Relaxed structures from a DFT study of As substituting for Si at the coincidence interface of C54 TiSi2(001) with Ru(0001)

They can include metastable forms and reference structures, such as a clean host or a free molecule. Learned potentials proposed many of the starting structures, and made any amorphous part.

A periodic cell (AsRu48Si55Ti28), relaxed in r2SCAN with the first 24 atoms held:
132
Lattice="9.5153 0 0 4.7153 8.2648 0 -1.969 -2.0813 23.2306" pbc="T T T"
Ru 2.445 -1.379 18.909
Ru 7.202 -1.379 18.909
Ru 4.803 2.753 18.909
Ru 9.56 2.753 18.909
Ru 0.071 0.02 18.952
Ru 4.828 0.02 18.952
Ru 2.451 1.391 18.99
Ru 7.209 1.391 18.99
Ru 2.429 4.152 18.952
Ru 7.186 4.152 18.952
Ru 4.808 5.523 18.99
Ru 9.566 5.523 18.99
Si -0.658 -1.303 20.881
Si 4.1 -1.303 20.881
Si 1.756 -0.006 20.886
Si 6.514 -0.006 20.886
Si 1.7 2.829 20.881
Si 6.458 2.829 20.881
Si 4.114 4.127 20.886
Si 8.872 4.127 20.886
Ti 4.128 1.396 21.057
Ti 8.885 1.396 21.057
Ti 6.485 5.529 21.057
Ti 11.243 5.529 21.057
Si 0.185 0.101 2.027
Si 4.943 0.103 2.027
Ti 2.6 1.496 2.036
Ti 7.359 1.496 2.033
Si 5.007 2.895 2.027
Si 9.772 2.893 2.031
Si 2.543 4.233 2.025
Si 7.301 4.235 2.022
Ti 4.956 5.629 2.036
Ti 9.715 5.628 2.036
Si 7.37 7.027 2.032
Si 12.129 7.026 2.032
Si 6.135 2.191 4.139
Si 3.822 0.83 4.163
Si 8.582 0.83 4.165
Si 1.374 2.17 4.162
Ti 3.774 3.567 4.165
Ti 8.533 3.566 4.158
Si 6.179 4.959 4.158
Si 10.94 4.956 4.159
Si 3.733 6.303 4.165
Si 8.49 6.302 4.16
Ti 6.135 7.699 4.164
Ti 10.893 7.695 4.163
Si 6.165 0.876 6.241
Ti 3.8 -0.563 6.287
Ti 8.555 -0.565 6.3
Si 1.447 0.842 6.295
Si 3.734 2.163 6.301
Si 8.505 2.177 6.289
Ti 6.151 3.565 6.285
Ti 10.914 3.565 6.29
Si 3.805 4.977 6.299
Si 8.566 4.971 6.293
Si 6.118 6.282 6.286
Si 10.842 6.267 6.286
Si 2.573 0.076 8.416
As 7.314 0.072 8.409
Si 2.611 2.907 8.428
Si 7.382 2.982 8.437
Si 4.923 4.199 8.418
Si 9.694 4.197 8.419
Si 5.049 7.013 8.422
Si 9.679 7.009 8.421
Ti 4.979 1.485 8.45
Ti 9.72 1.479 8.458
Ti 7.333 5.622 8.458
Ti 12.091 5.642 8.465
Ti 2.514 1.489 10.507
Ti 7.276 1.485 10.491
Ti 4.863 5.615 10.507
Ti 9.622 5.616 10.507
Si 0.141 0.109 10.691
Si 4.863 0.114 10.68
Si 4.912 2.787 10.673
Si 9.666 2.791 10.678
Si 2.467 4.229 10.673
Si 7.23 4.261 10.684
Si 12.008 6.84 10.746
Si 7.264 6.932 10.68
Ru 1.672 0.01 12.578
Ru 6.425 0.01 12.554
Ru 8.77 1.377 12.649
Ru 1.652 2.751 12.616
Ru 6.413 2.752 12.604
Ru 4.021 4.138 12.564
Ru 8.781 4.141 12.572
Ru 4.02 6.884 12.622
Ru 8.767 6.883 12.614
Ru 4.016 1.375 12.656
Ru 6.373 5.51 12.659
Ru 11.127 5.491 12.675
Ru 4.832 0.008 14.749
Ru 2.437 1.38 14.729
Ru 7.193 1.378 14.723
Ru 4.813 2.756 14.745
Ru 9.568 2.753 14.747
Ru 7.188 4.139 14.749
Ru 4.793 5.51 14.729
Ru 9.545 5.513 14.734
Ru 11.926 6.889 14.747
Ru 0.074 0.012 14.753
Ru 2.435 4.134 14.756
Ru 7.169 6.886 14.751
Ru -0.715 -1.374 16.813
Ru 4.044 -1.373 16.815
Ru 1.663 0.006 16.814
Ru 6.421 0.007 16.812
Ru 4.02 1.379 16.838
Ru 8.775 1.379 16.839
Ru 1.643 2.757 16.816
Ru 6.401 2.756 16.812
Ru 4.022 4.137 16.814
Ru 8.777 4.137 16.813
Ru 6.377 5.51 16.839
Ru 11.134 5.51 16.839
Si 0.577 -1.968 23.143
Si 5.334 -1.969 23.142
Ti 3 -0.583 23.101
Ti 7.757 -0.583 23.101
Si 0.665 0.797 23.132
Si 5.423 0.798 23.132
Si 2.935 2.167 23.14
Si 7.692 2.165 23.142
Ti 10.115 3.549 23.101
Ti 5.358 3.55 23.1
Si 3.023 4.931 23.133
Si 7.78 4.93 23.133

A periodic cell (AsRu48Si55Ti28), relaxed in r2SCAN with the first 24 atoms held:
132
Lattice="9.5153 0 0 4.7153 8.2648 0 -1.969 -2.0813 23.2306" pbc="T T T"
Ru 2.445 -1.379 18.909
Ru 7.202 -1.379 18.909
Ru 4.803 2.753 18.909
Ru 9.56 2.753 18.909
Ru 0.071 0.02 18.952
Ru 4.828 0.02 18.952
Ru 2.451 1.391 18.99
Ru 7.209 1.391 18.99
Ru 2.429 4.152 18.952
Ru 7.186 4.152 18.952
Ru 4.808 5.523 18.99
Ru 9.566 5.523 18.99
Si -0.658 -1.303 20.881
Si 4.1 -1.303 20.881
Si 1.756 -0.006 20.886
Si 6.514 -0.006 20.886
Si 1.7 2.829 20.881
Si 6.458 2.829 20.881
Si 4.114 4.127 20.886
Si 8.872 4.127 20.886
Ti 4.128 1.396 21.057
Ti 8.885 1.396 21.057
Ti 6.485 5.529 21.057
Ti 11.243 5.529 21.057
Si 0.181 0.086 2.026
Si 4.939 0.084 2.026
Ti 2.597 1.48 2.037
Ti 7.355 1.48 2.036
Si 5.009 2.876 2.028
Si 9.767 2.878 2.031
Si 2.538 4.219 2.025
Si 7.303 4.216 2.021
Ti 4.952 5.613 2.033
Ti 9.712 5.613 2.037
Si 7.367 7.009 2.033
Si 12.125 7.01 2.033
Si 6.171 4.914 4.139
Si 3.816 0.802 4.162
Si 8.574 0.804 4.164
Si 1.366 2.149 4.159
Si 6.127 2.148 4.157
Ti 3.769 3.537 4.159
Ti 8.529 3.538 4.165
Si 10.933 4.936 4.162
Si 3.725 6.276 4.163
Si 8.486 6.276 4.163
Ti 6.126 7.674 4.163
Ti 10.884 7.671 4.164
Si 6.147 6.227 6.242
Si 1.466 0.837 6.284
Si 6.191 0.826 6.279
Si 3.742 2.134 6.298
Si 8.505 2.13 6.304
Ti 6.157 3.542 6.285
Ti 10.909 3.542 6.289
Si 3.805 4.929 6.284
Si 8.575 4.944 6.297
Si 10.862 6.265 6.298
Ti 8.506 7.67 6.289
Ti 13.265 7.673 6.296
Si 2.619 0.08 8.421
Si 7.25 0.077 8.405
Si 2.607 2.892 8.431
Si 7.38 2.893 8.427
Si 4.915 4.106 8.427
Si 9.69 4.183 8.418
As 4.974 7.015 8.409
Si 9.729 7.014 8.427
Ti 9.734 1.447 8.467
Ti 4.976 1.468 8.46
Ti 7.326 5.606 8.455
Ti 12.102 5.609 8.453
Ti 2.502 1.469 10.509
Ti 7.261 1.473 10.508
Ti 4.873 5.608 10.487
Ti 9.626 5.597 10.506
Si 4.871 0.102 10.679
Si 0.104 0.18 10.74
Si 4.905 2.772 10.688
Si 9.66 2.804 10.675
Si 2.477 4.246 10.674
Si 7.231 4.24 10.674
Si 7.287 6.921 10.693
Si 12.01 6.918 10.685
Ru 1.672 0.02 12.586
Ru 6.421 0.021 12.575
Ru 1.652 2.763 12.608
Ru 6.414 2.763 12.612
Ru 4.024 4.153 12.562
Ru 8.779 4.152 12.574
Ru 6.37 5.517 12.648
Ru 4.017 6.896 12.593
Ru 8.775 6.895 12.616
Ru 4.015 1.384 12.659
Ru 8.767 1.404 12.68
Ru 11.131 5.519 12.655
Ru 2.436 1.388 14.728
Ru 7.186 1.387 14.735
Ru 4.811 2.765 14.747
Ru 2.433 4.149 14.748
Ru 4.793 5.52 14.723
Ru 9.553 5.519 14.729
Ru 7.169 6.891 14.749
Ru 11.929 6.896 14.745
Ru 0.073 0.014 14.751
Ru 4.832 0.017 14.753
Ru 9.572 2.77 14.754
Ru 7.189 4.151 14.751
Ru -0.714 -1.372 16.812
Ru 4.043 -1.37 16.814
Ru 1.663 0.01 16.813
Ru 6.42 0.009 16.815
Ru 4.019 1.384 16.839
Ru 8.776 1.384 16.84
Ru 1.645 2.764 16.815
Ru 6.4 2.764 16.814
Ru 4.021 4.144 16.812
Ru 8.777 4.144 16.815
Ru 6.375 5.515 16.839
Ru 11.135 5.516 16.838
Si 0.572 -1.981 23.144
Si 5.329 -1.982 23.143
Ti 2.995 -0.597 23.101
Ti 7.753 -0.596 23.101
Si 0.66 0.784 23.133
Si 5.418 0.782 23.13
Si 2.93 2.151 23.142
Si 7.688 2.152 23.143
Ti 5.352 3.537 23.101
Ti 10.11 3.537 23.101
Si 3.018 4.918 23.132
Si 7.775 4.917 23.133

A periodic cell (AsRu48Si55Ti28), relaxed in r2SCAN with the first 24 atoms held:
132
Lattice="9.5153 0 0 4.7153 8.2648 0 -1.969 -2.0813 23.2306" pbc="T T T"
Ru 2.445 -1.379 18.909
Ru 7.202 -1.379 18.909
Ru 4.803 2.753 18.909
Ru 9.56 2.753 18.909
Ru 0.071 0.02 18.952
Ru 4.828 0.02 18.952
Ru 2.451 1.391 18.99
Ru 7.209 1.391 18.99
Ru 2.429 4.152 18.952
Ru 7.186 4.152 18.952
Ru 4.808 5.523 18.99
Ru 9.566 5.523 18.99
Si -0.658 -1.303 20.881
Si 4.1 -1.303 20.881
Si 1.756 -0.006 20.886
Si 6.514 -0.006 20.886
Si 1.7 2.829 20.881
Si 6.458 2.829 20.881
Si 4.114 4.127 20.886
Si 8.872 4.127 20.886
Ti 4.128 1.396 21.057
Ti 8.885 1.396 21.057
Ti 6.485 5.529 21.057
Ti 11.243 5.529 21.057
Si 0.187 0.092 2.021
Si 4.942 0.092 2.025
Ti 2.6 1.487 2.035
Ti 7.356 1.487 2.034
Si 5.012 2.884 2.03
Si 9.77 2.883 2.029
Si 2.541 4.225 2.025
Si 7.298 4.226 2.022
Ti 4.956 5.619 2.034
Ti 9.714 5.619 2.035
Si 7.371 7.016 2.031
Si 12.127 7.016 2.03
Si 3.82 0.813 4.163
Si 8.575 0.804 4.152
Si 1.374 2.156 4.158
Si 6.132 2.153 4.16
Ti 3.773 3.549 4.161
Ti 8.531 3.552 4.155
Si 6.176 4.948 4.158
Si 10.935 4.946 4.162
Si 3.73 6.289 4.158
Si 8.488 6.29 4.161
Ti 6.131 7.683 4.16
Ti 10.888 7.681 4.162
Si 1.447 0.826 6.288
Si 6.207 0.821 6.293
Si 3.746 2.146 6.296
Si 8.532 2.133 6.265
Ti 6.15 3.553 6.276
Ti 10.911 3.551 6.286
Si 3.798 4.962 6.286
Si 8.562 4.955 6.29
Si 6.104 6.278 6.295
Si 10.861 6.275 6.297
Ti 8.512 7.684 6.289
Ti 13.27 7.682 6.285
Si 7.388 2.813 8.33
Si 7.324 0.037 8.422
Si 2.568 0.067 8.406
Si 2.614 2.9 8.428
Si 4.891 4.186 8.387
Si 9.684 4.187 8.407
Si 4.972 7.025 8.422
Si 9.731 7.026 8.426
Ti 4.979 1.479 8.456
Ti 9.732 1.473 8.453
Ti 7.332 5.604 8.459
Ti 12.085 5.609 8.455
Ti 2.504 1.471 10.497
Ti 7.259 1.496 10.489
Ti 4.882 5.597 10.497
Ti 9.607 5.601 10.503
Si 0.104 0.104 10.679
Si 4.875 0.11 10.675
Si 4.845 2.741 10.693
Si 9.706 2.754 10.689
Si 2.469 4.241 10.675
As 7.225 4.237 10.651
Si 12.021 6.911 10.681
Si 7.268 7.021 10.665
Ru 1.661 0.024 12.588
Ru 6.426 0.015 12.56
Ru 6.393 2.738 12.628
Ru 1.659 2.755 12.626
Ru 4.023 4.147 12.566
Ru 8.8 4.144 12.591
Ru 4.014 6.885 12.602
Ru 8.766 6.89 12.611
Ru 4.008 1.374 12.668
Ru 8.766 1.382 12.651
Ru 6.371 5.535 12.664
Ru 11.125 5.511 12.654
Ru 2.433 1.385 14.738
Ru 7.19 1.382 14.727
Ru 4.81 2.758 14.748
Ru 9.568 2.759 14.746
Ru 4.793 5.517 14.724
Ru 9.552 5.514 14.728
Ru 7.168 6.893 14.747
Ru 11.928 6.892 14.744
Ru 0.068 0.011 14.752
Ru 4.833 0.007 14.754
Ru 2.432 4.148 14.755
Ru 7.187 4.144 14.752
Ru -0.715 -1.374 16.813
Ru 4.043 -1.373 16.815
Ru 1.661 0.006 16.814
Ru 6.421 0.007 16.813
Ru 4.02 1.38 16.84
Ru 8.775 1.38 16.839
Ru 1.641 2.762 16.816
Ru 6.401 2.759 16.815
Ru 4.021 4.141 16.814
Ru 8.778 4.14 16.813
Ru 6.375 5.514 16.839
Ru 11.134 5.514 16.839
Si 0.575 -1.975 23.143
Si 5.332 -1.976 23.142
Ti 2.998 -0.59 23.1
Ti 7.755 -0.59 23.099
Si 0.663 0.79 23.132
Si 5.421 0.791 23.131
Si 2.933 2.156 23.142
Si 7.691 2.157 23.142
Ti 5.355 3.543 23.1
Ti 10.113 3.542 23.1
Si 3.02 4.922 23.131
Si 7.778 4.922 23.132

A periodic cell (AsRu48Si55Ti28), relaxed in r2SCAN with the first 24 atoms held:
132
Lattice="9.5153 0 0 4.7153 8.2648 0 -1.969 -2.0813 23.2306" pbc="T T T"
Ru 2.445 -1.379 18.909
Ru 7.202 -1.379 18.909
Ru 4.803 2.753 18.909
Ru 9.56 2.753 18.909
Ru 0.071 0.02 18.952
Ru 4.828 0.02 18.952
Ru 2.451 1.391 18.99
Ru 7.209 1.391 18.99
Ru 2.429 4.152 18.952
Ru 7.186 4.152 18.952
Ru 4.808 5.523 18.99
Ru 9.566 5.523 18.99
Si -0.658 -1.303 20.881
Si 4.1 -1.303 20.881
Si 1.756 -0.006 20.886
Si 6.514 -0.006 20.886
Si 1.7 2.829 20.881
Si 6.458 2.829 20.881
Si 4.114 4.127 20.886
Si 8.872 4.127 20.886
Ti 4.128 1.396 21.057
Ti 8.885 1.396 21.057
Ti 6.485 5.529 21.057
Ti 11.243 5.529 21.057
Si 0.183 0.097 2.025
Si 4.94 0.097 2.022
Ti 2.597 1.491 2.035
Ti 7.356 1.49 2.034
Si 5.009 2.889 2.027
Si 9.769 2.888 2.031
Si 2.541 4.229 2.025
Si 7.299 4.229 2.025
Ti 4.957 5.623 2.034
Ti 9.714 5.623 2.035
Si 7.369 7.02 2.031
Si 12.129 7.02 2.028
Si 3.818 0.819 4.157
Si 8.575 0.821 4.161
Si 1.372 2.162 4.162
Si 6.132 2.171 4.152
Ti 3.773 3.556 4.161
Ti 8.531 3.556 4.162
Si 10.934 4.949 4.162
Si 6.177 4.952 4.161
Si 3.73 6.292 4.157
Si 8.488 6.292 4.16
Ti 6.13 7.688 4.161
Ti 10.888 7.686 4.154
Si 1.45 0.831 6.29
Si 6.181 0.84 6.261
Si 3.748 2.149 6.292
Si 8.505 2.155 6.298
Ti 6.154 3.559 6.287
Ti 10.912 3.557 6.289
Si 3.807 4.963 6.291
Si 8.564 4.964 6.292
Si 6.11 6.281 6.294
Si 10.865 6.285 6.293
Ti 8.511 7.691 6.282
Ti 13.276 7.687 6.278
Si 7.316 0.141 8.325
Si 2.571 0.058 8.412
Si 2.622 2.894 8.416
Si 7.377 2.917 8.432
Si 4.925 4.198 8.417
Si 9.684 4.196 8.414
Si 4.991 7.038 8.416
Si 9.72 7.036 8.405
Ti 4.979 1.484 8.451
Ti 9.735 1.484 8.455
Ti 7.331 5.612 8.457
Ti 12.09 5.618 8.459
Ti 2.509 1.478 10.496
Ti 7.261 1.453 10.489
Ti 4.862 5.618 10.503
Ti 9.642 5.621 10.499
Si 0.169 0.148 10.676
Si 4.815 0.143 10.682
Si 4.907 2.789 10.677
Si 9.654 2.789 10.682
Si 2.467 4.149 10.673
Si 7.232 4.243 10.678
Si 7.266 6.918 10.679
As 12.021 6.923 10.659
Ru 1.671 0.013 12.584
Ru 6.404 0.033 12.588
Ru 1.649 2.744 12.623
Ru 6.415 2.752 12.602
Ru 4.022 4.143 12.569
Ru 8.782 4.149 12.566
Ru 4.031 6.889 12.632
Ru 8.771 6.886 12.608
Ru 4.01 1.382 12.669
Ru 8.768 1.376 12.652
Ru 6.367 5.512 12.654
Ru 11.129 5.486 12.66
Ru 0.075 0.011 14.75
Ru 4.831 0.011 14.749
Ru 2.434 1.379 14.736
Ru 7.19 1.383 14.727
Ru 4.814 2.762 14.749
Ru 7.189 4.142 14.748
Ru 4.794 5.514 14.729
Ru 9.552 5.512 14.724
Ru 11.925 6.887 14.748
Ru 9.564 2.757 14.751
Ru 2.431 4.14 14.752
Ru 7.17 6.886 14.751
Ru -0.715 -1.373 16.813
Ru 4.044 -1.374 16.815
Ru 1.661 0.005 16.815
Ru 6.421 0.008 16.813
Ru 4.02 1.38 16.84
Ru 8.776 1.381 16.84
Ru 1.642 2.76 16.814
Ru 6.401 2.759 16.813
Ru 4.021 4.139 16.815
Ru 8.778 4.141 16.813
Ru 6.376 5.512 16.839
Ru 11.133 5.511 16.839
Si 0.575 -1.973 23.142
Si 5.333 -1.973 23.142
Ti 2.998 -0.587 23.099
Ti 7.756 -0.587 23.101
Si 0.663 0.793 23.132
Si 5.421 0.793 23.132
Si 2.933 2.16 23.142
Si 7.691 2.16 23.143
Ti 5.356 3.545 23.101
Ti 10.113 3.545 23.1
Si 3.021 4.926 23.132
Si 7.778 4.925 23.132

A slab (AsRu48Si55Ti28), relaxed in r2SCAN with the first 24 atoms held:
132
Lattice="9.5153 0 0 4.7153 8.2648 0 0 0 34.15" pbc="T T F"
Ru 4.803 2.753 12.722
Ru 9.56 2.753 12.722
Ru 7.16 6.886 12.722
Ru 11.917 6.886 12.722
Ru 0.071 0.02 12.765
Ru 4.828 0.02 12.765
Ru 2.451 1.391 12.802
Ru 7.209 1.391 12.802
Ru 2.429 4.152 12.765
Ru 7.186 4.152 12.765
Ru 4.808 5.523 12.802
Ru 9.566 5.523 12.802
Si 1.7 2.829 14.694
Si 6.458 2.829 14.694
Si 4.114 4.127 14.698
Si 8.872 4.127 14.698
Si 4.057 6.962 14.694
Si 8.815 6.962 14.694
Si 6.471 8.259 14.698
Si 11.229 8.259 14.698
Ti 4.128 1.396 14.869
Ti 8.885 1.396 14.869
Ti 6.485 5.529 14.869
Ti 11.243 5.529 14.869
Ru 1.663 0.004 6.504
Ru 6.421 0.004 6.504
Ru 4.032 1.383 6.506
Ru 8.79 1.383 6.506
Ru 1.649 2.764 6.504
Ru 6.407 2.764 6.504
Ru 4.021 4.136 6.504
Ru 8.779 4.136 6.504
Ru 6.39 5.515 6.506
Ru 11.147 5.515 6.506
Ru 4.007 6.897 6.504
Ru 8.765 6.897 6.504
Ru 0.073 0.011 8.525
Ru 4.831 0.011 8.526
Ru 2.445 1.387 8.525
Ru 7.203 1.387 8.525
Ru 4.816 2.761 8.523
Ru 9.574 2.761 8.523
Ru 2.431 4.144 8.525
Ru 7.188 4.144 8.525
Ru 4.803 5.519 8.525
Ru 9.561 5.519 8.524
Ru 7.174 6.894 8.523
Ru 11.931 6.894 8.523
Ru 1.664 0.004 10.62
Ru 6.421 0.004 10.62
Ru 4.026 1.385 10.639
Ru 8.784 1.385 10.639
Ru 1.639 2.765 10.62
Ru 6.396 2.765 10.62
Ru 4.022 4.136 10.619
Ru 8.779 4.136 10.619
Ru 6.384 5.517 10.639
Ru 11.142 5.517 10.639
Ru 3.996 6.897 10.619
Ru 8.754 6.897 10.62
Si 0.667 0.801 16.946
Si 5.426 0.801 16.947
Ti 5.36 3.553 16.915
Ti 10.118 3.552 16.916
Si 3.025 4.931 16.947
Si 7.781 4.931 16.948
Ti 7.718 7.685 16.917
Ti 12.475 7.684 16.916
Si 2.937 2.167 16.959
Si 7.694 2.167 16.959
Si 5.293 6.297 16.959
Si 10.052 6.296 16.957
Si 3.045 0.811 19.08
Si 7.803 0.811 19.079
Si 5.334 2.154 19.071
Si 10.09 2.154 19.077
Ti 2.992 3.548 19.09
Ti 7.752 3.549 19.091
Si 5.408 4.945 19.08
Si 10.169 4.943 19.083
Si 7.697 6.289 19.071
Si 12.454 6.288 19.076
Ti 5.348 7.681 19.082
Ti 10.108 7.679 19.079
Si 4.176 0.091 21.202
Si 8.927 0.097 21.207
Ti 1.814 1.494 21.214
Ti 6.569 1.489 21.209
Si 4.223 2.884 21.218
Si 8.981 2.881 21.227
Si 6.517 4.209 21.223
Si 11.278 4.215 21.228
Ti 4.169 5.606 21.216
Ti 8.923 5.605 21.209
Si 6.566 6.998 21.201
Si 11.324 7.001 21.206
Si 1.794 0.082 23.305
Si 6.533 0.095 23.323
Ti 4.17 1.488 23.326
Ti 6.566 5.611 23.332
Ti 11.323 5.622 23.346
Si 4.191 7.01 23.314
Si 8.948 7.007 23.309
Ti 8.922 1.479 23.352
Si 1.831 2.891 23.385
Si 6.594 2.886 23.377
Si 4.157 4.198 23.382
Si 8.904 4.206 23.375
Si 0.669 0.794 25.429
Si 5.418 0.82 25.397
Si 5.323 6.261 25.435
Ti 7.724 7.68 25.424
Ti 12.499 7.671 25.431
Si 2.987 2.128 25.538
Si 3.015 4.959 25.518
Si 7.767 4.968 25.511
Si 10.092 6.365 25.453
Si 7.726 2.12 25.552
Ti 5.38 3.534 25.59
Ti 10.134 3.592 25.572
Ti 10.15 7.868 27.549
Si 2.988 0.735 27.645
Si 10.133 1.938 27.567
Ti 7.856 3.536 27.612
Ti 2.89 3.556 27.621
Si 10.172 5.3 27.647
Si 12.528 6.329 27.633
Si 7.809 6.35 27.625
Ti 5.397 7.664 27.557
Si 7.912 0.672 27.706
Si 5.532 5.199 27.651
As 5.361 2.967 28.269

A slab (AsRu48Si55Ti28), relaxed in r2SCAN with the first 24 atoms held:
132
Lattice="9.5153 0 0 4.7153 8.2648 0 0 0 34.15" pbc="T T F"
Ru 4.803 2.753 12.722
Ru 9.56 2.753 12.722
Ru 7.16 6.886 12.722
Ru 11.917 6.886 12.722
Ru 0.071 0.02 12.765
Ru 4.828 0.02 12.765
Ru 2.451 1.391 12.802
Ru 7.209 1.391 12.802
Ru 2.429 4.152 12.765
Ru 7.186 4.152 12.765
Ru 4.808 5.523 12.802
Ru 9.566 5.523 12.802
Si 1.7 2.829 14.694
Si 6.458 2.829 14.694
Si 4.114 4.127 14.698
Si 8.872 4.127 14.698
Si 4.057 6.962 14.694
Si 8.815 6.962 14.694
Si 6.471 8.259 14.698
Si 11.229 8.259 14.698
Ti 4.128 1.396 14.869
Ti 8.885 1.396 14.869
Ti 6.485 5.529 14.869
Ti 11.243 5.529 14.869
Ru 1.663 0.004 6.504
Ru 6.421 0.003 6.504
Ru 4.032 1.383 6.506
Ru 8.79 1.383 6.506
Ru 1.649 2.764 6.504
Ru 6.407 2.764 6.504
Ru 4.021 4.136 6.504
Ru 8.779 4.136 6.504
Ru 6.39 5.515 6.506
Ru 11.147 5.515 6.506
Ru 4.007 6.897 6.504
Ru 8.765 6.897 6.504
Ru 0.073 0.011 8.525
Ru 4.831 0.011 8.525
Ru 2.446 1.387 8.524
Ru 7.203 1.387 8.524
Ru 4.816 2.761 8.523
Ru 9.574 2.761 8.523
Ru 2.431 4.144 8.525
Ru 7.188 4.144 8.526
Ru 4.803 5.519 8.525
Ru 9.561 5.519 8.525
Ru 7.174 6.894 8.523
Ru 11.932 6.894 8.523
Ru 1.664 0.004 10.619
Ru 6.421 0.004 10.619
Ru 4.026 1.385 10.639
Ru 8.784 1.385 10.639
Ru 1.639 2.765 10.619
Ru 6.397 2.765 10.62
Ru 4.021 4.136 10.62
Ru 8.779 4.136 10.62
Ru 6.384 5.517 10.639
Ru 11.142 5.517 10.639
Ru 3.996 6.897 10.62
Ru 8.754 6.897 10.62
Si 0.666 0.797 16.947
Si 5.423 0.796 16.948
Ti 5.359 3.551 16.917
Ti 10.117 3.55 16.916
Si 3.024 4.932 16.946
Si 7.783 4.932 16.947
Ti 7.717 7.683 16.915
Ti 12.475 7.682 16.916
Si 2.935 2.163 16.959
Si 7.693 2.162 16.957
Si 5.294 6.298 16.959
Si 10.051 6.298 16.959
Si 3.049 0.81 19.08
Si 7.81 0.808 19.083
Si 5.338 2.154 19.071
Si 10.095 2.153 19.075
Ti 2.99 3.547 19.082
Ti 7.75 3.545 19.079
Si 5.401 4.941 19.08
Si 10.16 4.942 19.078
Si 7.691 6.284 19.071
Si 12.447 6.284 19.076
Ti 5.349 7.678 19.09
Ti 10.108 7.679 19.091
Si 4.158 0.073 21.222
Si 8.918 0.079 21.228
Ti 1.81 1.47 21.216
Ti 6.564 1.468 21.209
Si 4.207 2.862 21.201
Si 8.965 2.865 21.205
Si 6.531 4.22 21.201
Si 11.282 4.226 21.206
Ti 4.17 5.622 21.214
Ti 8.925 5.617 21.209
Si 6.579 7.013 21.217
Si 11.337 7.01 21.227
Ti 4.206 1.475 23.332
Ti 8.962 1.486 23.346
Si 1.831 2.873 23.313
Si 6.588 2.871 23.308
Si 4.149 4.21 23.305
Si 8.888 4.223 23.323
Ti 6.525 5.617 23.326
Si 1.797 0.062 23.381
Si 6.544 0.07 23.374
Ti 11.278 5.608 23.352
Si 4.187 7.02 23.385
Si 8.95 7.015 23.376
Si 2.963 2.124 25.434
Ti 5.364 3.542 25.423
Ti 10.138 3.533 25.431
Si 3.024 4.922 25.429
Si 7.772 4.947 25.397
Si 0.654 0.821 25.517
Si 5.406 0.83 25.511
Si 7.731 2.227 25.452
Si 5.341 6.254 25.538
Si 10.08 6.248 25.552
Ti 7.734 7.661 25.589
Ti 12.489 7.719 25.572
Ti 7.789 3.73 27.549
Si 3.17 1.062 27.649
Si 7.811 1.163 27.646
Si 5.447 2.214 27.626
Si 10.167 2.188 27.632
Ti 3.034 3.526 27.556
Si 5.34 4.86 27.645
Si 12.484 6.065 27.567
Ti 5.245 7.682 27.621
Ti 10.21 7.664 27.612
Si 10.264 4.8 27.705
As 7.716 7.094 28.269
